Relaxed point defects in SiLi2Se2Te (Cmc21)

Each is one defect in a periodic cell, named by the atoms that it adds and removes. Nearby atoms may have rearranged, and its site needn't be the most stable one. Unless it was free, the lattice is the bulk crystal's, which may come from another functional.

Se in place of one Li atom (Li15Se17Si8Te8, charge -1), loosely relaxed in r2SCAN+rVV10:
48
Lattice="0 -7.2466 6.7456 0 -7.2466 -6.7456 12.1469 0 0" pbc="T T T"
Te 5.924 -9.746 -4.273
Te 0.355 -6.156 -4.271
Se 10.172 -9.473 -4.156
Se 1.825 -9.674 -4.138
Se 4.289 -5.955 -4.098
Se 8.081 -5.996 -4.026
Si 12.115 -8.552 -3.529
Si 6.186 -4.954 -3.499
Li 10.236 -4.747 -3.365
Li 3.726 -8.298 -3.161
Li 8.127 -8.345 -3.24
Se 1.86 -12.361 -0.921
Te 6.074 -12.05 -0.904
Te 0.079 -8.486 -0.938
Se 10.187 -5.062 -0.868
Te 6.001 -4.805 -0.903
Te 12.032 -1.208 -0.913
Se 8.013 -8.604 -0.757
Se 1.82 -5.069 -0.799
Se 4.199 -8.65 -0.673
Se 7.916 -1.398 -0.69
Se 4.114 -1.336 -0.709
Se 10.231 -12.264 -0.545
Si 12.086 -6.023 -0.161
Si 0.024 -13.296 -0.069
Si 6.127 -9.627 -0.125
Si 5.99 -2.38 -0.12
Li 9.907 -2.75 0.118
Li 2.099 -2.712 0.073
Li 8.194 -13.548 0.231
Li 3.873 -13.449 0.164
Li 2.353 -10.173 0.246
Li 10.049 -9.826 0.182
Li 3.8 -6.283 0.199
Li 8.198 -6.226 0.152
Se 1.807 -8.525 2.315
Te 6.381 -9.784 2.438
Te 11.773 -5.881 2.447
Se 2.755 -10.749 2.665
Se 10.235 -9.535 2.685
Se 4.228 -6.087 2.702
Se 8.004 -5.818 2.659
Si 6.037 -4.929 3.243
Si 11.947 -8.253 3.279
Li 2.059 -4.852 3.332
Li 4.066 -8.694 3.527
Li 8.311 -8.168 3.598
Li 9.792 -4.429 3.771

Te in place of one Li atom (Li15Se16Si8Te9, charge +1), loosely relaxed in r2SCAN+rVV10:
48
Lattice="0 -7.2466 6.7456 0 -7.2466 -6.7456 12.1469 0 0" pbc="T T T"
Te 0.124 -6.237 -4.401
Te 6.089 -9.688 -4.238
Se 1.831 -9.674 -4.061
Se 10.159 -9.574 -4.137
Se 7.942 -5.95 -4.095
Se 4.169 -5.852 -3.974
Si 12.079 -8.601 -3.585
Si 6.175 -4.804 -3.416
Li 10.121 -4.772 -3.413
Li 3.813 -8.388 -3.229
Li 8.24 -8.28 -3.154
Te 2.582 -4.112 -2.77
Te 0.006 -8.411 -0.987
Te 0.002 -1.218 -1.021
Te 6.136 -12.009 -0.889
Se 10.318 -4.91 -0.896
Te 6.124 -4.709 -0.854
Se 1.861 -12.235 -0.796
Se 4.222 -8.618 -0.755
Se 7.985 -1.319 -0.758
Se 10.226 -12.275 -0.725
Se 8.021 -8.551 -0.673
Se 4.193 -1.209 -0.553
Se 2.014 -5.037 -0.309
Si 12.135 -13.296 -0.192
Si 6.13 -9.595 -0.139
Si 12.072 -6.027 -0.146
Si 6.098 -2.269 -0.067
Li 2.16 -9.88 -0.005
Li 10.023 -9.89 0.09
Li 8.325 -6.151 0.122
Li 9.967 -2.608 0.116
Li 8.237 -13.502 0.169
Li 3.882 -13.306 0.168
Li 2.185 -2.487 0.242
Li 4.149 -6.366 0.271
Se 2.018 -9 2.368
Te 11.935 -6.029 2.432
Te 6.081 -9.679 2.471
Se 10.32 -9.614 2.569
Se 7.962 -5.907 2.615
Se 4.202 -5.888 2.702
Si 12.115 -8.452 3.152
Si 6.098 -4.88 3.267
Li 8.315 -8.289 3.48
Li 2.077 -4.779 3.475
Li 9.842 -4.602 3.597
Li 4.035 -8.162 3.716

Te in place of one Li atom (Li15Se16Si8Te9, charge +3), loosely relaxed in r2SCAN+rVV10:
48
Lattice="0 -7.2466 6.7456 0 -7.2466 -6.7456 12.1469 0 0" pbc="T T T"
Te 6.257 -9.73 -4.332
Se 10.203 -9.352 -4.17
Te 11.807 -6.181 -4.197
Se 8.05 -5.841 -4.207
Se 1.863 -9.614 -4.114
Se 4.438 -6.322 -4.085
Te 2.175 -4.726 -3.709
Si 6.17 -4.923 -3.47
Si 0.013 -8.644 -3.415
Li 3.992 -8.661 -3.217
Li 8.222 -8.128 -3.108
Li 9.745 -4.33 -3.067
Te 6.074 -12.08 -0.973
Se 1.915 -5.025 -0.963
Te 12.09 -8.457 -0.871
Te 6.129 -4.85 -0.922
Te 0.067 -1.073 -0.929
Se 10.36 -12.137 -0.828
Se 4.158 -8.614 -0.773
Se 8.002 -1.385 -0.85
Se 7.943 -8.68 -0.684
Se 10.2 -4.95 -0.705
Se 4.193 -1.488 -0.738
Si 6.026 -9.682 -0.178
Si 12.072 -6.006 -0.225
Si 6.151 -2.406 -0.163
Si 12.123 -13.205 -0.07
Se 2.006 -12.203 -0.127
Li 8.288 -13.493 -0.014
Li 4.103 -13.677 0.13
Li 4.009 -6.29 0.128
Li 2.184 -2.651 0.117
Li 10.009 -2.545 0.097
Li 9.918 -9.891 0.192
Li 2.159 -9.667 0.174
Li 8.234 -6.343 0.193
Te 5.75 -9.849 2.398
Te 0.132 -5.902 2.361
Se 10.182 -9.356 2.615
Se 1.852 -9.18 2.647
Se 7.962 -5.993 2.643
Se 4.125 -5.766 2.59
Si 11.992 -8.278 3.245
Si 6.107 -4.9 3.188
Li 7.943 -8.345 3.418
Li 9.892 -4.569 3.378
Li 3.981 -8.034 3.64
Li 2.411 -4.514 3.967

Te in place of one Li atom (Li15Se16Si8Te9, charge -1), loosely relaxed in r2SCAN+rVV10:
48
Lattice="0 -7.2466 6.7456 0 -7.2466 -6.7456 12.1469 0 0" pbc="T T T"
Te 5.924 -9.71 -4.251
Te 0.387 -6.195 -4.24
Se 1.819 -9.694 -4.108
Se 10.154 -9.523 -4.128
Se 4.512 -6.09 -4.104
Se 8.239 -5.96 -3.952
Si 12.091 -8.585 -3.516
Si 6.328 -4.946 -3.453
Li 10.369 -4.69 -3.279
Li 8.145 -8.327 -3.24
Li 3.7 -8.344 -3.092
Se 1.827 -12.307 -0.913
Te 6.078 -12.022 -0.89
Te 0.033 -8.487 -0.915
Te 5.987 -4.763 -0.882
Te 12.067 -1.188 -0.891
Se 8.005 -8.559 -0.754
Se 1.797 -5.068 -0.766
Se 10.183 -5.031 -0.811
Se 4.114 -1.274 -0.69
Se 7.92 -1.35 -0.658
Se 4.199 -8.624 -0.622
Se 10.217 -12.268 -0.499
Si 6.137 -9.601 -0.11
Si 12.066 -6.026 -0.115
Si 5.986 -2.324 -0.1
Si 0.023 -13.283 -0.039
Li 2.118 -2.695 0.096
Li 9.913 -2.711 0.14
Li 3.846 -13.363 0.179
Li 2.273 -10.073 0.214
Li 10.008 -9.82 0.218
Li 3.794 -6.254 0.204
Li 8.176 -6.191 0.172
Li 8.179 -13.517 0.307
Te 6.508 -9.789 2.434
Se 1.886 -8.497 2.369
Te 11.749 -5.857 2.489
Te 2.916 -10.911 2.736
Se 10.309 -9.52 2.712
Se 4.244 -6.031 2.696
Se 8.015 -5.799 2.675
Si 12.018 -8.225 3.301
Li 2.046 -4.868 3.339
Si 6.061 -4.89 3.256
Li 4.234 -8.521 3.54
Li 8.405 -8.125 3.642
Li 9.788 -4.441 3.829

Te in place of one Li atom (Li15Se16Si8Te9, charge +2, atomic moments summing to 0.6 μB), loosely relaxed in r2SCAN+rVV10:
48
Lattice="0 -7.2466 6.7456 0 -7.2466 -6.7456 12.1469 0 0" pbc="T T T"
Te 6.16 -9.695 -4.301
Te 0.013 -6.068 -4.303
Se 1.888 -9.526 -4.079
Se 10.232 -9.397 -4.131
Se 4.35 -6.087 -4.147
Se 8.06 -5.914 -4.134
Si 0.011 -8.502 -3.491
Si 6.224 -4.882 -3.482
Li 3.954 -8.461 -3.189
Li 10.008 -4.591 -3.231
Li 8.243 -8.216 -3.125
Te 2.595 -4.4 -2.978
Te 6.176 -12.035 -0.928
Te 0.002 -8.409 -0.913
Te 6.039 -4.802 -0.92
Te 12.122 -1.162 -0.924
Se 10.231 -4.928 -0.766
Se 7.958 -1.386 -0.823
Se 1.949 -12.216 -0.742
Se 10.278 -12.227 -0.694
Se 4.195 -8.638 -0.736
Se 7.999 -8.583 -0.667
Se 4.149 -1.358 -0.677
Se 1.927 -5.013 -0.423
Si 0.048 -13.213 -0.175
Si 6.107 -9.629 -0.15
Si 12.015 -6.033 -0.099
Si 6.08 -2.353 -0.139
Li 3.978 -13.45 0.008
Li 8.288 -13.566 0.116
Li 2.171 -9.867 0.061
Li 9.992 -9.871 0.155
Li 8.219 -6.211 0.156
Li 9.938 -2.588 0.157
Li 2.138 -2.51 0.219
Li 4.044 -6.378 0.257
Te 5.978 -9.749 2.441
Se 1.923 -9.172 2.521
Te 12.073 -5.998 2.473
Se 10.24 -9.513 2.626
Se 8.026 -5.881 2.629
Se 4.211 -5.838 2.664
Si 6.139 -4.871 3.233
Si 12.047 -8.417 3.254
Li 8.168 -8.255 3.445
Li 2.166 -4.634 3.517
Li 3.993 -8.116 3.638
Li 9.9 -4.488 3.584

Li in place of one Se atom (Li17Se15Si8Te8, charge +1), relaxed in r2SCAN+rVV10:
48
Lattice="0 -7.2466 6.7456 0 -7.2466 -6.7456 12.1469 0 0" pbc="T T T"
Te 11.856 -6.18 -4.283
Te 6.068 -9.672 -4.234
Se 1.849 -9.572 -4.061
Se 10.178 -9.645 -3.977
Se 7.835 -5.927 -3.98
Se 3.988 -5.994 -3.932
Si 12.076 -8.599 -3.436
Si 5.93 -4.933 -3.423
Li 3.858 -8.399 -3.081
Li 8.245 -8.288 -3.095
Li 9.841 -4.522 -3.137
Li 2.773 -5.07 -1.75
Te 12.044 -1.131 -0.953
Te 6.07 -12.037 -0.91
Te 12.108 -8.265 -0.914
Te 5.638 -4.705 -0.866
Se 10.147 -12.209 -0.806
Se 10.356 -4.825 -0.719
Se 7.94 -1.398 -0.719
Se 4.141 -1.218 -0.703
Se 4.192 -8.468 -0.561
Se 7.901 -8.519 -0.594
Se 1.807 -12.144 -0.533
Si 0.293 -5.706 -0.334
Si 12 -13.229 -0.118
Si 6.035 -9.643 -0.107
Si 6.005 -2.282 -0.078
Li 8.277 -6.017 -0.043
Li 9.996 -9.821 0.06
Li 8.238 -13.524 0.243
Li 3.895 -13.421 0.225
Li 2.099 -2.282 0.239
Li 2.077 -9.616 0.253
Li 9.955 -2.58 0.276
Li 5.658 -6.899 0.961
Li 1.95 -11.969 2.004
Te 0.124 -6.139 2.355
Te 5.992 -9.796 2.498
Se 7.76 -6.004 2.507
Se 10.243 -9.52 2.557
Se 4.057 -5.785 2.579
Se 1.916 -9.66 2.865
Si 12.137 -8.532 3.197
Si 5.971 -4.861 3.248
Li 9.995 -4.867 3.377
Li 8.219 -8.331 3.523
Li 3.852 -8.17 3.522
Li 2.052 -4.645 3.679

Li in place of one Se atom (Li17Se15Si8Te8, charge +3), relaxed in r2SCAN+rVV10:
48
Lattice="0 -7.2466 6.7456 0 -7.2466 -6.7456 12.1469 0 0" pbc="T T T"
Li 2.241 -7.761 -5.844
Te 6.013 -9.668 -4.371
Te 12.068 -6.202 -4.306
Se 4.036 -6.032 -4.235
Se 1.83 -9.597 -4.069
Se 7.83 -6.039 -4.072
Se 10.119 -9.653 -3.997
Si 12.012 -8.617 -3.551
Si 5.925 -5.008 -3.584
Li 9.85 -4.756 -3.416
Li 2.147 -4.66 -3.415
Li 3.877 -8.299 -3.096
Li 8.146 -8.327 -3.106
Te 6.295 -12.028 -1.092
Te 0.297 -8.43 -0.964
Te 5.639 -4.767 -1.024
Se 10.417 -4.879 -0.879
Se 7.938 -1.436 -0.87
Te 12.105 -1.293 -0.859
Se 1.891 -12.429 -0.69
Se 10.193 -12.276 -0.733
Se 4.053 -1.378 -0.736
Se 4.242 -8.57 -0.643
Se 8.005 -8.516 -0.613
Li 8.096 -5.953 -0.252
Si 12.05 -13.338 -0.171
Si 6.126 -9.667 -0.185
Si 6.025 -2.346 -0.224
Li 4.23 -13.412 -0.038
Li 10.051 -9.894 0.137
Si 11.455 -6.483 0.107
Li 8.279 -13.66 0.202
Li 2.405 -10.101 0.293
Li 9.869 -2.579 0.268
Li 3.34 -3.58 0.738
Li 5.595 -6.938 0.84
Se 7.701 -6.01 2.322
Te 5.978 -9.852 2.399
Se 3.995 -5.755 2.449
Te 11.908 -6.201 2.514
Se 10.182 -9.634 2.657
Se 1.868 -9.532 2.689
Si 5.951 -4.839 3.106
Si 12.065 -8.67 3.31
Li 8.127 -8.337 3.388
Li 3.821 -8.165 3.495
Li 9.631 -4.806 3.558
Li 2.024 -4.688 3.621

Li in place of one Se atom (Li17Se15Si8Te8, charge -1), relaxed in r2SCAN+rVV10:
48
Lattice="0 -7.2466 6.7456 0 -7.2466 -6.7456 12.1469 0 0" pbc="T T T"
Te 6.089 -9.691 -4.3
Se 1.86 -9.644 -4.194
Se 7.841 -5.997 -4.237
Se 10.264 -9.549 -4.058
Te 0.093 -6.014 -3.915
Se 4.053 -5.91 -3.875
Si 6.033 -4.938 -3.497
Si 0.007 -8.516 -3.415
Li 9.832 -4.658 -3.289
Li 3.853 -8.383 -3.183
Li 8.285 -8.276 -3.217
Li 2.155 -4.57 -2.781
Si 0.254 -5.646 -1.102
Te 6.115 -12.047 -0.975
Te 11.988 -1.358 -1.046
Te 0.18 -8.267 -0.909
Se 10.192 -4.97 -0.861
Te 6.229 -4.708 -0.927
Se 10.38 -12.207 -0.818
Se 4.282 -1.205 -0.779
Se 4.092 -8.733 -0.685
Se 7.918 -8.574 -0.742
Se 8.067 -1.324 -0.7
Se 1.937 -12.612 -0.585
Si 6.061 -9.649 -0.147
Si 6.134 -2.271 -0.146
Si 12.03 -13.535 0.032
Li 8.367 -13.394 0.009
Li 10.111 -9.826 -0.019
Li 2.069 -10.174 0.207
Li 8.452 -6.301 0.213
Li 9.998 -2.738 0.202
Li 4.116 -13.371 0.338
Li 4.611 -6.535 0.308
Li 2.073 -0.935 0.445
Li 1.573 -4.437 0.92
Te 12.091 -6.296 2.284
Te 6.036 -9.762 2.45
Se 10.187 -9.627 2.455
Se 7.8 -5.996 2.624
Se 3.961 -5.76 2.564
Se 1.894 -9.703 2.662
Si 12.101 -8.622 3.134
Si 5.951 -4.88 3.179
Li 3.76 -8.215 3.445
Li 10.071 -4.799 3.427
Li 8.29 -8.38 3.524
Li 1.768 -4.81 3.776

Li in place of one Se atom (Li17Se15Si8Te8, charge +2, atomic moments summing to 0.5 μB), relaxed in r2SCAN+rVV10:
48
Lattice="0 -7.2466 6.7456 0 -7.2466 -6.7456 12.1469 0 0" pbc="T T T"
Li 2.157 -7.77 -5.925
Te 6.018 -9.665 -4.353
Te 11.982 -6.22 -4.356
Se 4.023 -6.033 -4.204
Se 1.853 -9.588 -4.128
Se 7.822 -6.02 -4.049
Se 10.146 -9.684 -3.916
Si 5.908 -4.997 -3.569
Si 12.045 -8.623 -3.496
Li 2.039 -4.765 -3.363
Li 9.813 -4.682 -3.308
Li 3.845 -8.307 -3.073
Li 8.176 -8.324 -3.095
Te 6.3 -12.049 -1.072
Te 0.502 -8.185 -1.054
Te 5.615 -4.742 -1.009
Te 12.034 -1.313 -0.874
Se 10.176 -12.236 -0.769
Se 10.432 -4.841 -0.845
Se 7.958 -1.432 -0.849
Se 1.867 -12.462 -0.691
Se 4.081 -1.331 -0.733
Se 4.216 -8.61 -0.612
Se 7.972 -8.486 -0.594
Li 8.117 -5.865 -0.324
Si 12.001 -13.356 -0.204
Si 6.117 -9.682 -0.175
Si 6.033 -2.321 -0.209
Li 4.201 -13.374 -0.004
Li 10.208 -9.798 0.003
Li 8.313 -13.636 0.22
Si 10.946 -6.747 0.178
Li 2.213 -10.085 0.282
Li 9.835 -2.667 0.338
Li 5.638 -6.94 0.83
Li 3.353 -3.561 0.784
Se 7.749 -5.997 2.313
Te 6.014 -9.843 2.418
Te 12.088 -6.239 2.405
Se 10.222 -9.612 2.549
Se 4.043 -5.754 2.471
Se 1.873 -9.626 2.754
Si 6.003 -4.844 3.12
Si 12.085 -8.64 3.287
Li 8.2 -8.338 3.379
Li 3.814 -8.201 3.47
Li 9.86 -4.911 3.48
Li 2.037 -4.659 3.625

Li in place of one Te atom (Li17Se16Si8Te7, charge +1), loosely relaxed in r2SCAN+rVV10:
48
Lattice="0 -7.2466 6.7456 0 -7.2466 -6.7456 12.1469 0 0" pbc="T T T"
Se 4.15 -5.974 -4.152
Se 8.002 -5.995 -4.168
Se 1.821 -9.494 -3.886
Se 10.343 -9.521 -3.895
Si -0.001 -8.08 -3.695
Si 6.084 -5.008 -3.579
Li 8.215 -8.375 -3.301
Li 3.938 -8.344 -3.269
Li 9.606 -4.601 -2.824
Li 2.675 -4.483 -2.752
Te 6.08 -4.897 -0.982
Te 6.055 -12.062 -0.942
Te 0.001 -8.191 -0.858
Te 12.139 -1.249 -0.927
Se 4.201 -8.583 -0.761
Se 7.946 -8.597 -0.788
Se 4.157 -1.485 -0.817
Se 7.97 -1.465 -0.803
Se 1.841 -12.259 -0.546
Se 10.302 -12.256 -0.514
Se 1.904 -4.82 -0.404
Se 10.222 -4.826 -0.42
Si 6.074 -9.63 -0.17
Si 6.068 -2.478 -0.204
Si 12.138 -5.867 -0.091
Li 2.14 -9.72 -0.049
Li 10.009 -9.71 -0.033
Li 3.943 -13.623 0.084
Li 8.174 -13.599 0.067
Li 3.911 -6.279 0.208
Li 8.23 -6.302 0.215
Li 9.905 -2.483 0.446
Li 2.216 -2.473 0.454
Li 0.011 -11.53 1.356
Te 6.084 -9.811 2.412
Te 6.065 -2.603 2.381
Se 1.84 -9.855 2.53
Se 10.304 -9.85 2.54
Se 4.159 -6.039 2.695
Se 7.995 -6.03 2.705
Te 0.005 -6.282 2.767
Si 6.072 -5.022 3.227
Si 0.003 -8.807 3.286
Li 3.886 -8.45 3.419
Li 8.269 -8.45 3.441
Li 2.338 -4.567 3.656
Li 9.806 -4.568 3.69
Si 12.142 -5.996 5.464

Li in place of one Te atom (Li17Se16Si8Te7, charge -1), loosely relaxed in r2SCAN+rVV10:
48
Lattice="0 -7.2466 6.7456 0 -7.2466 -6.7456 12.1469 0 0" pbc="T T T"
Te 6.067 -9.78 -4.375
Se 4.134 -5.916 -4.17
Se 7.992 -5.926 -4.181
Li 0.099 -5.224 -4.156
Se 1.831 -9.239 -4.13
Se 10.317 -9.23 -4.125
Si 6.068 -4.955 -3.624
Si 0.005 -7.906 -3.509
Li 3.912 -8.296 -3.263
Li 8.224 -8.3 -3.267
Li 9.257 -4.324 -2.659
Li 2.98 -4.255 -2.605
Se 1.915 -12.184 -0.963
Te 6.07 -12.076 -0.95
Te 6.06 -4.864 -1
Se 10.244 -12.188 -0.935
Te 12.143 -8.477 -0.869
Te 0 -1.117 -0.927
Se 4.167 -8.634 -0.759
Se 7.976 -8.637 -0.761
Se 4.137 -1.483 -0.838
Se 7.998 -1.48 -0.836
Se 1.873 -5.014 -0.545
Se 10.257 -5.01 -0.523
Si 6.071 -9.642 -0.193
Si 6.07 -2.426 -0.223
Li 3.777 -13.507 0.012
Li 8.364 -13.506 0.006
Si 0.014 -13.061 0.018
Si 12.14 -6.148 -0.03
Li 2.143 -9.95 0.079
Li 10 -9.949 0.088
Li 3.896 -6.312 0.176
Li 8.228 -6.313 0.179
Li 2.021 -2.581 0.241
Li 10.114 -2.572 0.244
Te 6.068 -9.745 2.404
Te 0.007 -6.286 2.516
Se 1.806 -9.885 2.623
Se 10.315 -9.845 2.627
Se 4.146 -5.93 2.638
Se 8.011 -5.915 2.643
Si 6.075 -4.962 3.2
Si 12.143 -8.711 3.326
Li 3.784 -8.353 3.389
Li 8.342 -8.343 3.396
Li 2.087 -4.418 3.352
Li 10.076 -4.405 3.379

Li in place of one Te atom (Li17Se16Si8Te7, charge +2, atomic moments summing to 0.5 μB), loosely relaxed in r2SCAN+rVV10:
48
Lattice="0 -7.2466 6.7456 0 -7.2466 -6.7456 12.1469 0 0" pbc="T T T"
Se 8 -5.965 -4.222
Se 4.148 -5.944 -4.211
Se 1.889 -9.482 -3.895
Se 10.281 -9.516 -3.899
Si 6.081 -4.983 -3.625
Si 0.002 -8.437 -3.342
Li 4.016 -8.271 -3.26
Li 8.14 -8.303 -3.29
Li 2.745 -4.453 -2.755
Li 9.501 -4.535 -2.816
Te 6.052 -12.038 -0.967
Te 6.073 -4.897 -1.024
Te 12.145 -1.239 -0.931
Se 4.209 -8.555 -0.785
Se 7.943 -8.573 -0.809
Se 4.149 -1.505 -0.845
Se 7.982 -1.492 -0.837
Te 12.143 -8.303 -0.714
Se 1.843 -12.267 -0.521
Se 10.297 -12.279 -0.476
Se 1.904 -4.872 -0.438
Se 10.216 -4.878 -0.448
Si 6.075 -9.611 -0.19
Si 6.069 -2.487 -0.237
Si 12.134 -5.869 -0.082
Li 3.985 -13.646 0.04
Li 8.125 -13.63 0.025
Li 9.895 -9.751 0.028
Li 2.251 -9.748 0.013
Li 3.948 -6.274 0.206
Li 8.186 -6.295 0.208
Li 2.206 -2.5 0.395
Li 9.923 -2.504 0.387
Li 0.016 -11.358 1.295
Te 6.064 -2.589 2.345
Te 6.086 -9.784 2.381
Se 1.854 -9.832 2.552
Se 10.305 -9.825 2.561
Se 4.164 -6.021 2.675
Se 7.995 -6.004 2.683
Te 0.016 -6.277 2.754
Si 6.074 -4.995 3.208
Si 0.01 -8.794 3.288
Li 3.9 -8.421 3.402
Li 8.262 -8.413 3.416
Li 2.394 -4.595 3.714
Li 9.752 -4.595 3.759
Si 12.138 -5.985 5.491

Si in place of one Se atom (Li16Se15Si9Te8, charge -2), loosely relaxed in r2SCAN+rVV10:
48
Lattice="0 -7.2466 6.7456 0 -7.2466 -6.7456 12.1469 0 0" pbc="T T T"
Te 12.084 -6.162 -4.406
Te 6.114 -9.701 -4.312
Se 10.327 -9.62 -4.074
Se 4.195 -5.925 -4.095
Se 7.974 -5.907 -4.115
Se 1.991 -9.493 -3.876
Si 0.02 -8.468 -3.481
Si 6.088 -4.892 -3.529
Li 2.074 -4.68 -3.442
Li 8.348 -8.288 -3.239
Li 3.987 -8.227 -3.129
Li 10.064 -4.735 -3.097
Te 5.886 -11.937 -0.928
Te 12.14 -8.229 -0.935
Te 6.023 -4.691 -0.935
Si 1.546 -4.445 -0.89
Te 0.436 -2.068 -0.876
Se 1.753 -12.212 -0.761
Se 4.351 -1.188 -0.769
Se 10.073 -12.072 -0.707
Se 8.002 -8.592 -0.733
Se 8.146 -1.283 -0.676
Se 4.216 -8.373 -0.647
Se 9.849 -5.055 -0.615
Si 11.929 -13.453 -0.419
Si 11.957 -5.744 -0.218
Si 6.213 -2.258 -0.174
Li 2.122 -9.82 -0.085
Si 6.066 -9.511 -0.142
Li 3.655 -5.841 0.039
Li 8.134 -13.337 0.094
Li 3.71 -13.377 0.163
Li 10.099 -9.792 0.171
Li 10.112 -2.695 0.171
Li 7.966 -6.321 0.275
Li 2.728 -2.611 0.533
Se 2.009 -9.613 2.404
Te 0.034 -6.278 2.446
Te 6.102 -9.702 2.453
Se 4.121 -5.857 2.582
Se 10.304 -9.682 2.671
Se 7.92 -5.941 2.739
Si 6.021 -4.894 3.232
Si 0.124 -8.746 3.301
Li 3.849 -8.279 3.448
Li 8.361 -8.348 3.546
Li 2.03 -4.686 3.545
Li 10.09 -4.738 3.57

Si in place of one Li atom (Li15Se16Si9Te8, charge +3), loosely relaxed in r2SCAN+rVV10:
48
Lattice="0 -7.2466 6.7456 0 -7.2466 -6.7456 12.1469 0 0" pbc="T T T"
Te 6.11 -9.663 -4.274
Te 12.086 -6.056 -4.258
Se 1.934 -9.519 -4.209
Se 7.586 -5.989 -4.201
Se 10.242 -9.363 -4.144
Se 3.892 -5.76 -4.018
Si 0.058 -8.599 -3.496
Si 5.97 -4.699 -3.413
Li 3.915 -8.326 -3.203
Si 1.95 -4.786 -3.234
Li 9.616 -4.7 -3.193
Li 8.187 -8.229 -3.134
Te 6.074 -11.997 -0.931
Te 0.089 -8.542 -0.936
Se 1.901 -5.02 -0.919
Te 6.099 -4.715 -0.887
Te 0.011 -1.166 -0.907
Se 1.954 -12.203 -0.751
Se 10.266 -12.229 -0.73
Se 4.167 -8.574 -0.733
Se 7.995 -8.571 -0.691
Se 10.246 -5.044 -0.732
Se 4.215 -1.28 -0.703
Se 8.035 -1.348 -0.736
Si 0.044 -13.174 -0.26
Si 6.085 -9.578 -0.163
Si 12.07 -6.15 -0.216
Si 6.119 -2.28 -0.101
Li 8.188 -13.478 0.067
Li 3.94 -13.445 0.108
Li 9.966 -9.866 0.125
Li 4.069 -6.259 0.148
Li 2.234 -2.547 0.062
Li 2.299 -9.913 0.181
Li 8.207 -6.263 0.217
Li 9.977 -2.653 0.155
Te 0.285 -6.286 2.347
Te 6.051 -9.614 2.448
Se 10.21 -9.611 2.64
Se 4.207 -5.847 2.598
Se 8.047 -5.831 2.661
Se 1.932 -9.826 2.787
Si 6.119 -4.851 3.216
Si 12.062 -8.642 3.29
Li 8.251 -8.184 3.544
Li 10.095 -4.565 3.462
Li 2.315 -4.544 3.548
Li 4.009 -8.151 3.589

One interstitial Li atom (Li33Se32Si16Te16, charge +1), relaxed in r2SCAN+rVV10:
97
Lattice="12.1469 7.2466 0 -12.1469 7.2466 0 0 7.2466 13.4912" pbc="T T T"
Li 8.254 8.171 0.135
Li -2.182 4.631 0.211
Li 2.172 4.637 0.155
Li -8.279 8.206 0.183
Li -3.898 8.236 0.195
Li 3.923 8.274 0.183
Li 2.146 11.891 0.173
Li -2.096 11.823 0.311
Te -6.064 12.051 2.45
Te -0.001 8.413 2.469
Te 6.067 12.032 2.456
Te -0.019 15.669 2.48
Se 1.912 4.983 2.638
Se -7.962 8.606 2.643
Se 7.986 8.599 2.634
Se -1.898 4.955 2.704
Se -4.161 8.625 2.658
Se 4.17 8.596 2.661
Se -1.921 12.243 2.73
Se 1.893 12.227 2.655
Si 0.011 5.983 3.239
Si -6.068 9.62 3.241
Si 6.078 9.601 3.227
Si 0.003 13.24 3.261
Li -3.923 6.25 3.507
Li 3.914 6.239 3.529
Li -9.982 9.866 3.503
Li 3.902 13.493 3.542
Li -2.148 9.863 3.554
Li 2.165 9.866 3.553
Li 9.964 9.855 3.619
Li -3.934 13.513 3.569
Te 0.074 6.116 5.825
Te -6.085 9.738 5.83
Te 6.093 9.725 5.825
Te -0.015 13.343 5.849
Se 4.167 5.931 6.011
Se -4.228 5.974 6.004
Se -10.235 9.547 5.994
Se -1.898 9.53 6.026
Se 1.899 9.565 6.047
Se -4.171 13.151 6.048
Se 4.134 13.151 6.034
Se 10.255 9.551 6.168
Si 0.007 8.538 6.62
Si -6.089 12.164 6.619
Si 6.048 12.161 6.59
Si 0.066 15.748 6.655
Li 9.994 12.075 6.77
Li -3.933 8.322 6.899
Li 3.916 8.292 6.866
Li -9.957 11.894 6.907
Li -2.167 11.879 6.928
Li -3.975 15.474 6.935
Li 3.915 15.527 6.903
Li 2.138 11.904 6.951
Li -2.088 17.106 8.704
Te -0.038 8.411 9.216
Te -6.119 12.086 9.212
Te 6.031 12.064 9.193
Te 0.127 15.639 9.239
Se 4.145 8.593 9.364
Se -4.169 8.711 9.369
Se -10.337 12.19 9.383
Se 1.887 12.19 9.435
Se -1.93 12.266 9.398
Se 10.118 12.293 9.357
Se 4.171 15.873 9.387
Se -4.167 15.927 9.486
Si -0.063 5.983 9.996
Si 6.002 9.64 9.978
Si -6.091 9.656 9.993
Si -0.011 13.207 10.019
Li 8.132 13.653 10.235
Li 2.125 9.828 10.3
Li -2.161 9.916 10.311
Li -8.316 13.47 10.272
Li -3.936 13.507 10.309
Li 3.868 13.52 10.283
Li 2.21 17.137 10.348
Li -3.32 18.08 11.145
Te -0.015 13.324 12.602
Te -6.112 16.922 12.578
Te 6.086 16.945 12.58
Te -0.04 20.567 12.583
Se 8.033 12.987 12.696
Se -7.988 13.12 12.747
Se -1.925 9.523 12.783
Se 1.887 9.505 12.781
Se -4.18 13.142 12.777
Se 4.198 13.165 12.758
Se -1.901 16.753 12.789
Se 1.907 16.771 12.802
Si -0.025 8.517 13.373
Si -6.081 12.13 13.362
Si 6.058 12.105 13.36
Si 0.004 15.759 13.373
